Relaxed structures from a DFT study of the reaction P (adatom) + Ge (top layer) → P (top layer) + Ge (adatom) (incorporation of an adatom) on clean Si(001)-2×1, with its top layer of Ge

They can include metastable forms and reference structures, such as a clean host or a free molecule. Learned potentials proposed many of the starting structures, and made any amorphous part.

A slab (Ge16H32PSi96, net moment 1 μB), relaxed in r2SCAN+rVV10 with the first 64 atoms held:
145
Lattice="15.3748 0 0 0 15.3748 0 0 0 22.5" pbc="T T F"
H 1.922 0.789 6
H 5.766 0.789 6
H 9.609 0.789 6
H 13.453 0.789 6
H 1.922 3.055 6
H 5.766 3.055 6
H 9.609 3.055 6
H 13.453 3.055 6
H 1.922 4.633 6
H 5.766 4.633 6
H 9.609 4.633 6
H 13.453 4.633 6
H 1.922 6.899 6
H 5.766 6.899 6
H 9.609 6.899 6
H 13.453 6.899 6
H 1.922 8.476 6
H 5.766 8.476 6
H 9.609 8.476 6
H 13.453 8.476 6
H 1.922 10.742 6
H 5.766 10.742 6
H 9.609 10.742 6
H 13.453 10.742 6
H 1.922 12.32 6
H 5.766 12.32 6
H 9.609 12.32 6
H 13.453 12.32 6
H 1.922 14.586 6
H 5.766 14.586 6
H 9.609 14.586 6
H 13.453 14.586 6
Si 1.922 1.922 6.968
Si 5.766 1.922 6.968
Si 9.609 1.922 6.968
Si 13.453 1.922 6.968
Si 1.922 5.766 6.968
Si 5.766 5.766 6.968
Si 9.609 5.766 6.968
Si 13.453 5.766 6.968
Si 1.922 9.609 6.968
Si 5.766 9.609 6.968
Si 9.609 9.609 6.968
Si 13.453 9.609 6.968
Si 1.922 13.453 6.968
Si 5.766 13.453 6.968
Si 9.609 13.453 6.968
Si 13.453 13.453 6.968
Si 0 1.922 8.327
Si 3.844 1.922 8.327
Si 7.687 1.922 8.327
Si 11.531 1.922 8.327
Si 0 5.766 8.327
Si 3.844 5.766 8.327
Si 7.687 5.766 8.327
Si 11.531 5.766 8.327
Si 0 9.609 8.327
Si 3.844 9.609 8.327
Si 7.687 9.609 8.327
Si 11.531 9.609 8.327
Si 0 13.453 8.327
Si 3.844 13.453 8.327
Si 7.687 13.453 8.327
Si 11.531 13.453 8.327
Si 3.862 -0.001 9.687
Si 7.652 0.005 9.699
Si 11.541 0.001 9.69
Si 15.32 0.002 9.69
Si -0.001 3.836 9.672
Si 3.898 3.844 9.687
Si 7.669 3.84 9.683
Si 11.571 3.842 9.682
Si 3.849 7.69 9.675
Si 7.638 7.689 9.679
Si 11.553 7.69 9.668
Si 15.338 7.697 9.67
Si 3.891 11.528 9.688
Si 7.673 11.53 9.686
Si 11.578 11.53 9.689
Si 15.345 11.526 9.698
Si 9.598 7.692 10.943
Si 9.601 0.019 11
Si 1.947 3.842 10.966
Si 9.621 3.836 10.97
Si 1.898 7.689 10.965
Si 1.938 11.528 10.966
Si 9.629 11.536 10.971
Si 1.9 15.373 10.963
Si 5.748 -0.001 11.126
Si 13.419 0.001 11.132
Si 5.791 3.843 11.127
Si 13.485 3.822 11.083
Si 5.731 7.689 11.098
Si 13.445 7.715 11.082
Si 5.791 11.527 11.124
Si 13.455 11.515 11.151
Si 1.922 1.919 12.301
Si 9.601 1.948 12.349
Si 1.91 5.766 12.3
Si 9.561 5.772 12.259
Si 1.913 9.607 12.307
Si 9.648 9.602 12.282
Si 1.919 13.451 12.3
Si 9.611 13.453 12.311
Si 13.498 5.769 12.399
Si 5.771 1.918 12.526
Si 13.453 1.933 12.53
Si 5.737 5.787 12.501
Si 5.751 9.592 12.512
Si 5.768 13.446 12.521
Si 13.442 13.452 12.531
Si 13.412 9.583 12.563
Si 11.485 5.767 13.579
Si 7.757 5.872 13.728
Si 7.786 9.454 13.73
Si 0.076 1.787 13.794
Si 7.763 1.849 13.81
Si 11.469 2.038 13.849
Si 3.77 2.057 13.794
Si 3.754 5.645 13.791
Si 0.046 5.891 13.78
Si 0.059 9.468 13.801
Si 3.762 9.736 13.803
Si 3.768 13.326 13.791
Si 11.447 13.326 13.813
Si 7.767 13.54 13.801
Si 0.072 13.576 13.795
Si 11.388 9.649 13.858
Ge 2.911 0.005 14.603
Ge 0.917 3.846 14.597
Ge 2.888 7.689 14.609
Ge 0.927 11.52 14.605
Ge 8.652 11.49 14.648
Ge 10.55 15.364 14.647
Ge 8.262 3.889 14.973
Ge 10.643 7.636 15.036
Ge 10.744 3.96 15.143
P 8.215 7.665 15.068
Ge 8.168 0 15.391
Ge 3.304 3.852 15.405
Ge 0.497 7.67 15.408
Ge 3.311 11.536 15.407
Ge 11.025 11.51 15.42
Ge 0.528 15.369 15.409
Ge 12.105 5.868 16.006

A slab (Ge16H32PSi96, net moment 1 μB), relaxed in r2SCAN+rVV10 with the first 64 atoms held:
145
Lattice="15.3748 0 0 0 15.3748 0 0 0 22.5" pbc="T T F"
H 1.922 0.789 6
H 5.766 0.789 6
H 9.609 0.789 6
H 13.453 0.789 6
H 1.922 3.055 6
H 5.766 3.055 6
H 9.609 3.055 6
H 13.453 3.055 6
H 1.922 4.633 6
H 5.766 4.633 6
H 9.609 4.633 6
H 13.453 4.633 6
H 1.922 6.899 6
H 5.766 6.899 6
H 9.609 6.899 6
H 13.453 6.899 6
H 1.922 8.476 6
H 5.766 8.476 6
H 9.609 8.476 6
H 13.453 8.476 6
H 1.922 10.742 6
H 5.766 10.742 6
H 9.609 10.742 6
H 13.453 10.742 6
H 1.922 12.32 6
H 5.766 12.32 6
H 9.609 12.32 6
H 13.453 12.32 6
H 1.922 14.586 6
H 5.766 14.586 6
H 9.609 14.586 6
H 13.453 14.586 6
Si 1.922 1.922 6.968
Si 5.766 1.922 6.968
Si 9.609 1.922 6.968
Si 13.453 1.922 6.968
Si 1.922 5.766 6.968
Si 5.766 5.766 6.968
Si 9.609 5.766 6.968
Si 13.453 5.766 6.968
Si 1.922 9.609 6.968
Si 5.766 9.609 6.968
Si 9.609 9.609 6.968
Si 13.453 9.609 6.968
Si 1.922 13.453 6.968
Si 5.766 13.453 6.968
Si 9.609 13.453 6.968
Si 13.453 13.453 6.968
Si 0 1.922 8.327
Si 3.844 1.922 8.327
Si 7.687 1.922 8.327
Si 11.531 1.922 8.327
Si 0 5.766 8.327
Si 3.844 5.766 8.327
Si 7.687 5.766 8.327
Si 11.531 5.766 8.327
Si 0 9.609 8.327
Si 3.844 9.609 8.327
Si 7.687 9.609 8.327
Si 11.531 9.609 8.327
Si 0 13.453 8.327
Si 3.844 13.453 8.327
Si 7.687 13.453 8.327
Si 11.531 13.453 8.327
Si 3.879 0.006 9.667
Si 7.676 0.002 9.681
Si 11.581 0.003 9.686
Si 15.365 0.002 9.675
Si 3.875 3.842 9.7
Si 7.648 3.842 9.694
Si 11.537 3.84 9.694
Si 15.325 3.846 9.687
Si 3.887 7.69 9.679
Si 7.672 7.689 9.689
Si 11.576 7.692 9.688
Si 15.362 7.689 9.682
Si 3.849 11.519 9.675
Si 7.649 11.53 9.683
Si 11.551 11.529 9.678
Si 15.325 11.528 9.683
Si 1.942 0.002 10.96
Si 9.63 0.017 10.973
Si 1.904 3.844 10.965
Si 9.586 3.83 10.997
Si 1.943 7.688 10.965
Si 9.628 7.708 10.98
Si 1.899 11.528 10.965
Si 9.602 11.54 10.965
Si 5.77 0.011 11.079
Si 13.487 0.005 11.105
Si 13.426 3.853 11.124
Si 5.776 7.691 11.111
Si 13.478 7.694 11.113
Si 5.738 11.491 11.09
Si 13.431 11.525 11.114
Si 5.77 3.836 11.153
Si 1.922 1.92 12.301
Si 1.919 5.766 12.301
Si 9.606 5.767 12.302
Si 1.915 9.608 12.306
Si 9.576 9.643 12.32
Si 1.933 13.455 12.292
Si 9.67 13.464 12.288
Si 9.589 1.916 12.356
Si 5.716 13.437 12.402
Si 5.768 1.89 12.538
Si 13.461 1.921 12.506
Si 5.758 5.786 12.525
Si 13.444 5.786 12.517
Si 5.764 9.593 12.536
Si 13.44 9.604 12.519
Si 13.485 13.455 12.489
Si 7.727 13.368 13.581
Si 11.48 1.744 13.793
Si 3.766 1.775 13.797
Si 0.074 2.051 13.792
Si 0.067 5.647 13.789
Si 3.762 5.897 13.8
Si 7.778 5.931 13.761
Si 11.442 5.962 13.793
Si 3.764 9.463 13.8
Si 7.773 9.528 13.815
Si 11.43 9.463 13.793
Si 0.063 9.743 13.797
Si 0.09 13.332 13.78
Si 3.791 13.572 13.774
Si 11.51 13.631 13.773
Si 7.751 1.81 13.854
Ge 0.946 0.004 14.604
Ge 2.914 3.834 14.598
Ge 10.757 3.851 14.551
Ge 0.927 7.694 14.609
Ge 2.926 11.526 14.593
Ge 10.708 11.562 14.559
Ge 8.329 3.889 14.938
P 8.194 7.705 15.103
Ge 8.537 15.238 15.115
Ge 8.293 11.522 15.16
Ge 0.528 3.849 15.397
Ge 3.307 7.681 15.421
Ge 10.701 7.71 15.392
Ge 0.539 11.543 15.399
Ge 3.341 15.35 15.405
Ge 11.073 15.354 15.434
Ge 6.937 13.538 15.952

A slab (Ge16H32PSi96, net moment 1 μB), relaxed in r2SCAN+rVV10 with the first 64 atoms held:
145
Lattice="15.3748 0 0 0 15.3748 0 0 0 22.5" pbc="T T F"
H 1.922 0.789 6
H 5.766 0.789 6
H 9.609 0.789 6
H 13.453 0.789 6
H 1.922 3.055 6
H 5.766 3.055 6
H 9.609 3.055 6
H 13.453 3.055 6
H 1.922 4.633 6
H 5.766 4.633 6
H 9.609 4.633 6
H 13.453 4.633 6
H 1.922 6.899 6
H 5.766 6.899 6
H 9.609 6.899 6
H 13.453 6.899 6
H 1.922 8.476 6
H 5.766 8.476 6
H 9.609 8.476 6
H 13.453 8.476 6
H 1.922 10.742 6
H 5.766 10.742 6
H 9.609 10.742 6
H 13.453 10.742 6
H 1.922 12.32 6
H 5.766 12.32 6
H 9.609 12.32 6
H 13.453 12.32 6
H 1.922 14.586 6
H 5.766 14.586 6
H 9.609 14.586 6
H 13.453 14.586 6
Si 1.922 1.922 6.968
Si 5.766 1.922 6.968
Si 9.609 1.922 6.968
Si 13.453 1.922 6.968
Si 1.922 5.766 6.968
Si 5.766 5.766 6.968
Si 9.609 5.766 6.968
Si 13.453 5.766 6.968
Si 1.922 9.609 6.968
Si 5.766 9.609 6.968
Si 9.609 9.609 6.968
Si 13.453 9.609 6.968
Si 1.922 13.453 6.968
Si 5.766 13.453 6.968
Si 9.609 13.453 6.968
Si 13.453 13.453 6.968
Si 0 1.922 8.327
Si 3.844 1.922 8.327
Si 7.687 1.922 8.327
Si 11.531 1.922 8.327
Si 0 5.766 8.327
Si 3.844 5.766 8.327
Si 7.687 5.766 8.327
Si 11.531 5.766 8.327
Si 0 9.609 8.327
Si 3.844 9.609 8.327
Si 7.687 9.609 8.327
Si 11.531 9.609 8.327
Si 0 13.453 8.327
Si 3.844 13.453 8.327
Si 7.687 13.453 8.327
Si 11.531 13.453 8.327
Si 3.888 -0.001 9.693
Si 11.58 0.001 9.685
Si 15.369 0 9.693
Si 3.864 3.849 9.692
Si 7.641 3.844 9.688
Si 11.551 3.842 9.682
Si 15.334 3.849 9.695
Si 3.877 7.687 9.673
Si 7.686 7.679 9.662
Si 11.584 7.685 9.677
Si 15.357 7.685 9.681
Si 3.855 11.528 9.688
Si 7.647 11.538 9.674
Si 11.543 11.536 9.677
Si 15.32 11.532 9.686
Si 7.663 15.37 9.694
Si 9.594 3.833 10.964
Si 1.912 3.86 10.988
Si 1.934 7.71 10.969
Si 9.631 7.685 10.952
Si 9.589 11.541 10.961
Si 1.893 11.556 10.971
Si 1.949 15.365 10.993
Si 9.629 15.371 10.964
Si 13.476 0.004 11.118
Si 5.748 3.837 11.133
Si 13.43 3.845 11.124
Si 5.792 7.659 11.057
Si 13.473 7.688 11.112
Si 5.759 11.545 11.099
Si 13.417 11.542 11.113
Si 5.776 15.352 11.141
Si 1.927 1.931 12.317
Si 9.613 1.915 12.303
Si 1.945 5.805 12.325
Si 9.627 5.764 12.275
Si 1.859 9.631 12.3
Si 9.608 9.61 12.268
Si 1.95 13.446 12.344
Si 9.606 13.454 12.309
Si 5.81 9.575 12.403
Si 5.765 1.91 12.524
Si 13.457 1.923 12.523
Si 5.789 5.783 12.511
Si 13.442 5.772 12.514
Si 13.408 9.612 12.493
Si 13.451 13.462 12.516
Si 5.729 13.427 12.558
Si 3.804 9.538 13.594
Si 7.77 9.612 13.734
Si 3.777 1.756 13.813
Si 11.459 1.788 13.799
Si 0.079 2.05 13.805
Si 7.763 2.052 13.794
Si 0.07 5.645 13.789
Si 7.804 5.747 13.756
Si 3.811 5.86 13.822
Si 11.441 5.906 13.789
Si 11.419 9.484 13.773
Si 0.005 9.805 13.781
Si 0.07 13.328 13.791
Si 7.747 13.3 13.793
Si 11.457 13.592 13.8
Si 3.736 13.447 13.876
Ge 2.917 3.803 14.638
Ge 10.6 3.848 14.582
Ge 0.795 7.743 14.588
Ge 10.584 11.537 14.585
Ge 0.945 15.368 14.611
Ge 8.616 15.36 14.623
P 8.356 7.69 14.763
Ge 3.002 11.451 15.07
Ge 3.208 7.755 15.228
Ge 8.217 3.907 15.345
Ge 8.186 11.441 15.332
Ge 11.003 0.002 15.416
Ge 0.526 3.854 15.411
Ge 10.767 7.7 15.362
Ge 0.469 11.542 15.417
Ge 3.317 15.329 15.412
Ge 4.605 9.791 15.943

A slab (Ge16H32PSi96, net moment 1 μB), relaxed in r2SCAN+rVV10 with the first 64 atoms held:
145
Lattice="15.3748 0 0 0 15.3748 0 0 0 22.5" pbc="T T F"
H 1.922 0.789 6
H 5.766 0.789 6
H 9.609 0.789 6
H 13.453 0.789 6
H 1.922 3.055 6
H 5.766 3.055 6
H 9.609 3.055 6
H 13.453 3.055 6
H 1.922 4.633 6
H 5.766 4.633 6
H 9.609 4.633 6
H 13.453 4.633 6
H 1.922 6.899 6
H 5.766 6.899 6
H 9.609 6.899 6
H 13.453 6.899 6
H 1.922 8.476 6
H 5.766 8.476 6
H 9.609 8.476 6
H 13.453 8.476 6
H 1.922 10.742 6
H 5.766 10.742 6
H 9.609 10.742 6
H 13.453 10.742 6
H 1.922 12.32 6
H 5.766 12.32 6
H 9.609 12.32 6
H 13.453 12.32 6
H 1.922 14.586 6
H 5.766 14.586 6
H 9.609 14.586 6
H 13.453 14.586 6
Si 1.922 1.922 6.968
Si 5.766 1.922 6.968
Si 9.609 1.922 6.968
Si 13.453 1.922 6.968
Si 1.922 5.766 6.968
Si 5.766 5.766 6.968
Si 9.609 5.766 6.968
Si 13.453 5.766 6.968
Si 1.922 9.609 6.968
Si 5.766 9.609 6.968
Si 9.609 9.609 6.968
Si 13.453 9.609 6.968
Si 1.922 13.453 6.968
Si 5.766 13.453 6.968
Si 9.609 13.453 6.968
Si 13.453 13.453 6.968
Si 0 1.922 8.327
Si 3.844 1.922 8.327
Si 7.687 1.922 8.327
Si 11.531 1.922 8.327
Si 0 5.766 8.327
Si 3.844 5.766 8.327
Si 7.687 5.766 8.327
Si 11.531 5.766 8.327
Si 0 9.609 8.327
Si 3.844 9.609 8.327
Si 7.687 9.609 8.327
Si 11.531 9.609 8.327
Si 0 13.453 8.327
Si 3.844 13.453 8.327
Si 7.687 13.453 8.327
Si 11.531 13.453 8.327
Si 3.864 0 9.688
Si 7.638 0.004 9.688
Si 11.53 0.001 9.689
Si 15.334 0.007 9.674
Si 3.895 3.846 9.687
Si 7.673 3.841 9.685
Si 11.581 3.839 9.686
Si 15.353 3.842 9.694
Si 3.858 7.688 9.681
Si 7.646 7.691 9.687
Si 11.553 7.688 9.677
Si 15.324 7.689 9.689
Si -0.001 11.524 9.676
Si 3.898 11.528 9.686
Si 7.66 11.528 9.677
Si 11.572 11.533 9.678
Si 9.618 11.554 10.949
Si 1.901 0.001 10.962
Si 9.576 -0.001 10.988
Si 1.943 3.842 10.966
Si 9.632 3.797 10.966
Si 1.902 7.688 10.965
Si 9.606 7.707 10.962
Si 1.949 11.531 10.966
Si 13.437 0.022 11.09
Si 5.793 3.845 11.126
Si 13.464 3.831 11.14
Si 5.743 7.701 11.114
Si 13.423 7.687 11.127
Si 5.787 11.531 11.13
Si 13.481 11.517 11.087
Si 5.746 15.368 11.129
Si 9.625 5.749 12.24
Si 1.922 1.92 12.304
Si 1.921 5.766 12.3
Si 1.928 9.608 12.303
Si 9.592 9.643 12.281
Si 9.473 13.448 12.302
Si 1.914 13.455 12.301
Si 9.63 1.906 12.351
Si 13.494 13.453 12.427
Si 5.771 1.924 12.516
Si 13.433 1.905 12.548
Si 5.752 5.786 12.51
Si 13.45 5.766 12.527
Si 5.788 9.599 12.53
Si 13.466 9.618 12.521
Si 5.786 13.448 12.529
Si 11.442 13.452 13.554
Si 7.795 5.875 13.722
Si 0.07 1.781 13.795
Si 7.752 1.766 13.811
Si 3.773 2.049 13.792
Si 3.765 5.644 13.801
Si 11.429 5.575 13.78
Si 0.076 5.888 13.8
Si 0.083 9.479 13.8
Si 3.781 9.745 13.796
Si 7.81 9.658 13.786
Si 11.449 9.767 13.79
Si 3.773 13.326 13.779
Si 0.057 13.58 13.79
Si 11.442 1.97 13.861
Si 7.739 13.399 13.867
Ge 10.595 7.672 14.517
Ge 0.934 3.831 14.604
Ge 8.625 3.815 14.642
Ge 2.908 7.699 14.607
Ge 0.932 11.536 14.605
Ge 2.911 15.37 14.603
Ge 10.65 15.324 14.925
P 8.305 7.712 14.992
Ge 10.563 11.644 15.019
Ge 3.317 3.841 15.406
Ge 11.01 3.819 15.429
Ge 0.525 7.684 15.414
Ge 3.319 11.544 15.404
Ge 8.03 11.491 15.401
Ge 8.125 15.293 15.398
Ge 0.517 15.366 15.408
Ge 11.913 13.467 16.052

A slab (Ge16H32PSi96, net moment 1 μB), relaxed in r2SCAN+rVV10 with the first 64 atoms held:
145
Lattice="15.3748 0 0 0 15.3748 0 0 0 22.5" pbc="T T F"
H 1.922 0.789 6
H 5.766 0.789 6
H 9.609 0.789 6
H 13.453 0.789 6
H 1.922 3.055 6
H 5.766 3.055 6
H 9.609 3.055 6
H 13.453 3.055 6
H 1.922 4.633 6
H 5.766 4.633 6
H 9.609 4.633 6
H 13.453 4.633 6
H 1.922 6.899 6
H 5.766 6.899 6
H 9.609 6.899 6
H 13.453 6.899 6
H 1.922 8.476 6
H 5.766 8.476 6
H 9.609 8.476 6
H 13.453 8.476 6
H 1.922 10.742 6
H 5.766 10.742 6
H 9.609 10.742 6
H 13.453 10.742 6
H 1.922 12.32 6
H 5.766 12.32 6
H 9.609 12.32 6
H 13.453 12.32 6
H 1.922 14.586 6
H 5.766 14.586 6
H 9.609 14.586 6
H 13.453 14.586 6
Si 1.922 1.922 6.968
Si 5.766 1.922 6.968
Si 9.609 1.922 6.968
Si 13.453 1.922 6.968
Si 1.922 5.766 6.968
Si 5.766 5.766 6.968
Si 9.609 5.766 6.968
Si 13.453 5.766 6.968
Si 1.922 9.609 6.968
Si 5.766 9.609 6.968
Si 9.609 9.609 6.968
Si 13.453 9.609 6.968
Si 1.922 13.453 6.968
Si 5.766 13.453 6.968
Si 9.609 13.453 6.968
Si 13.453 13.453 6.968
Si 0 1.922 8.327
Si 3.844 1.922 8.327
Si 7.687 1.922 8.327
Si 11.531 1.922 8.327
Si 0 5.766 8.327
Si 3.844 5.766 8.327
Si 7.687 5.766 8.327
Si 11.531 5.766 8.327
Si 0 9.609 8.327
Si 3.844 9.609 8.327
Si 7.687 9.609 8.327
Si 11.531 9.609 8.327
Si 0 13.453 8.327
Si 3.844 13.453 8.327
Si 7.687 13.453 8.327
Si 11.531 13.453 8.327
Si 0.001 0.009 9.669
Si 3.893 0.002 9.68
Si 7.672 0.002 9.683
Si 11.569 0 9.684
Si 3.868 3.847 9.69
Si 7.646 3.837 9.693
Si 11.546 3.838 9.686
Si 15.326 3.843 9.688
Si 3.887 7.686 9.68
Si 7.674 7.689 9.686
Si 11.577 7.69 9.682
Si 15.35 7.692 9.697
Si 3.861 11.525 9.685
Si 7.634 11.531 9.685
Si 11.54 11.534 9.68
Si 15.334 11.523 9.674
Si 1.946 0.001 10.964
Si 1.905 3.847 10.964
Si 9.599 3.82 10.982
Si 1.941 7.69 10.968
Si 9.637 7.703 10.966
Si 1.901 11.525 10.962
Si 9.585 11.519 10.965
Si 9.62 15.353 10.978
Si 5.786 -0.001 11.113
Si 13.488 0.029 11.078
Si 13.425 3.85 11.126
Si 5.755 3.856 11.136
Si 5.778 7.682 11.11
Si 13.454 7.71 11.137
Si 5.741 11.507 11.124
Si 13.437 11.514 11.09
Si 1.929 1.924 12.299
Si 9.628 1.885 12.335
Si 1.925 5.766 12.303
Si 9.582 5.765 12.266
Si 1.917 9.611 12.311
Si 9.599 9.619 12.307
Si 1.905 13.449 12.292
Si 9.536 13.432 12.311
Si 13.493 13.469 12.409
Si 5.761 1.921 12.512
Si 13.471 1.922 12.523
Si 5.79 5.784 12.538
Si 13.46 5.78 12.518
Si 5.785 9.579 12.528
Si 5.728 13.443 12.49
Si 13.421 9.63 12.554
Si 11.483 13.514 13.598
Si 11.43 5.815 13.75
Si 3.771 1.788 13.798
Si 11.491 1.814 13.84
Si 0.087 2.062 13.796
Si 7.752 2.055 13.801
Si 0.079 5.648 13.798
Si 7.821 5.798 13.788
Si 3.778 5.898 13.795
Si 3.778 9.471 13.796
Si 7.803 9.579 13.784
Si 11.396 9.732 13.833
Si 0.061 9.753 13.801
Si 7.684 13.223 13.794
Si 0.048 13.331 13.776
Si 3.747 13.569 13.779
Ge 2.919 3.846 14.604
Ge 0.93 7.704 14.609
Ge 2.902 11.517 14.603
Ge 8.461 15.307 14.609
Ge 0.922 15.373 14.594
Ge 10.528 3.83 14.666
P 8.214 7.685 15.036
Ge 10.61 7.735 14.959
Ge 10.602 11.638 15.101
Ge 10.881 15.295 15.229
Ge 0.534 3.853 15.412
Ge 8.147 3.918 15.371
Ge 3.311 7.686 15.41
Ge 8.076 11.422 15.391
Ge 0.503 11.553 15.405
Ge 3.306 15.359 15.4
Ge 12.26 13.256 15.946

A slab (Ge16H32PSi96, net moment 1 μB), relaxed in r2SCAN+rVV10 with the first 64 atoms held:
145
Lattice="15.3748 0 0 0 15.3748 0 0 0 22.5" pbc="T T F"
H 1.922 0.789 6
H 5.766 0.789 6
H 9.609 0.789 6
H 13.453 0.789 6
H 1.922 3.055 6
H 5.766 3.055 6
H 9.609 3.055 6
H 13.453 3.055 6
H 1.922 4.633 6
H 5.766 4.633 6
H 9.609 4.633 6
H 13.453 4.633 6
H 1.922 6.899 6
H 5.766 6.899 6
H 9.609 6.899 6
H 13.453 6.899 6
H 1.922 8.476 6
H 5.766 8.476 6
H 9.609 8.476 6
H 13.453 8.476 6
H 1.922 10.742 6
H 5.766 10.742 6
H 9.609 10.742 6
H 13.453 10.742 6
H 1.922 12.32 6
H 5.766 12.32 6
H 9.609 12.32 6
H 13.453 12.32 6
H 1.922 14.586 6
H 5.766 14.586 6
H 9.609 14.586 6
H 13.453 14.586 6
Si 1.922 1.922 6.968
Si 5.766 1.922 6.968
Si 9.609 1.922 6.968
Si 13.453 1.922 6.968
Si 1.922 5.766 6.968
Si 5.766 5.766 6.968
Si 9.609 5.766 6.968
Si 13.453 5.766 6.968
Si 1.922 9.609 6.968
Si 5.766 9.609 6.968
Si 9.609 9.609 6.968
Si 13.453 9.609 6.968
Si 1.922 13.453 6.968
Si 5.766 13.453 6.968
Si 9.609 13.453 6.968
Si 13.453 13.453 6.968
Si 0 1.922 8.327
Si 3.844 1.922 8.327
Si 7.687 1.922 8.327
Si 11.531 1.922 8.327
Si 0 5.766 8.327
Si 3.844 5.766 8.327
Si 7.687 5.766 8.327
Si 11.531 5.766 8.327
Si 0 9.609 8.327
Si 3.844 9.609 8.327
Si 7.687 9.609 8.327
Si 11.531 9.609 8.327
Si 0 13.453 8.327
Si 3.844 13.453 8.327
Si 7.687 13.453 8.327
Si 11.531 13.453 8.327
Si 7.673 0 9.682
Si 11.582 0 9.687
Si 3.854 3.846 9.697
Si 7.642 3.842 9.686
Si 11.56 3.847 9.693
Si 15.33 3.845 9.695
Si 3.889 7.687 9.678
Si 7.673 7.684 9.673
Si 11.576 7.68 9.669
Si 15.366 7.688 9.684
Si 3.865 11.531 9.685
Si 7.641 11.533 9.681
Si 11.53 11.541 9.666
Si 15.333 11.531 9.681
Si 3.885 15.37 9.694
Si 15.359 15.372 9.688
Si 9.629 7.683 10.95
Si 9.629 0.002 10.963
Si 9.595 3.838 10.964
Si 1.896 3.855 10.994
Si 1.949 7.663 10.973
Si 1.909 11.508 10.969
Si 9.587 11.537 10.964
Si 1.933 15.36 10.988
Si 5.79 0.003 11.12
Si 13.479 0.012 11.128
Si 5.751 3.845 11.124
Si 13.443 3.87 11.147
Si 5.787 7.675 11.094
Si 13.466 7.667 11.09
Si 5.754 11.526 11.12
Si 13.412 11.558 11.075
Si 1.917 1.914 12.317
Si 9.61 1.919 12.304
Si 1.892 5.773 12.347
Si 9.625 5.766 12.28
Si 1.981 9.588 12.302
Si 9.634 9.604 12.271
Si 1.897 13.414 12.323
Si 9.604 13.458 12.3
Si 13.397 9.621 12.402
Si 5.761 1.922 12.521
Si 13.451 1.935 12.527
Si 5.765 5.775 12.512
Si 5.804 9.585 12.489
Si 5.771 13.453 12.511
Si 13.425 13.453 12.514
Si 13.479 5.798 12.563
Si 0.032 9.669 13.588
Si 7.81 9.612 13.749
Si 3.766 1.794 13.805
Si 11.453 1.799 13.802
Si 0.066 2.088 13.814
Si 7.757 2.066 13.793
Si 7.792 5.758 13.752
Si 3.773 5.897 13.793
Si 11.448 5.915 13.785
Si 3.835 9.408 13.784
Si 11.464 9.48 13.767
Si 7.759 13.31 13.797
Si 0.032 13.365 13.819
Si 3.771 13.577 13.787
Si 11.442 13.598 13.801
Si 0.103 5.773 13.876
Ge 0.932 0.043 14.64
Ge 8.616 0.003 14.621
Ge 2.903 3.853 14.61
Ge 10.599 3.863 14.583
Ge 3.057 11.475 14.586
Ge 10.608 11.526 14.572
P 8.386 7.686 14.771
Ge 0.845 7.768 15.069
Ge 0.637 11.461 15.213
Ge 8.215 3.92 15.34
Ge 8.225 11.451 15.34
Ge 11.002 0.01 15.42
Ge 0.531 3.891 15.41
Ge 3.376 7.676 15.425
Ge 10.802 7.705 15.363
Ge 3.322 15.365 15.413
Ge 14.627 9.437 15.942
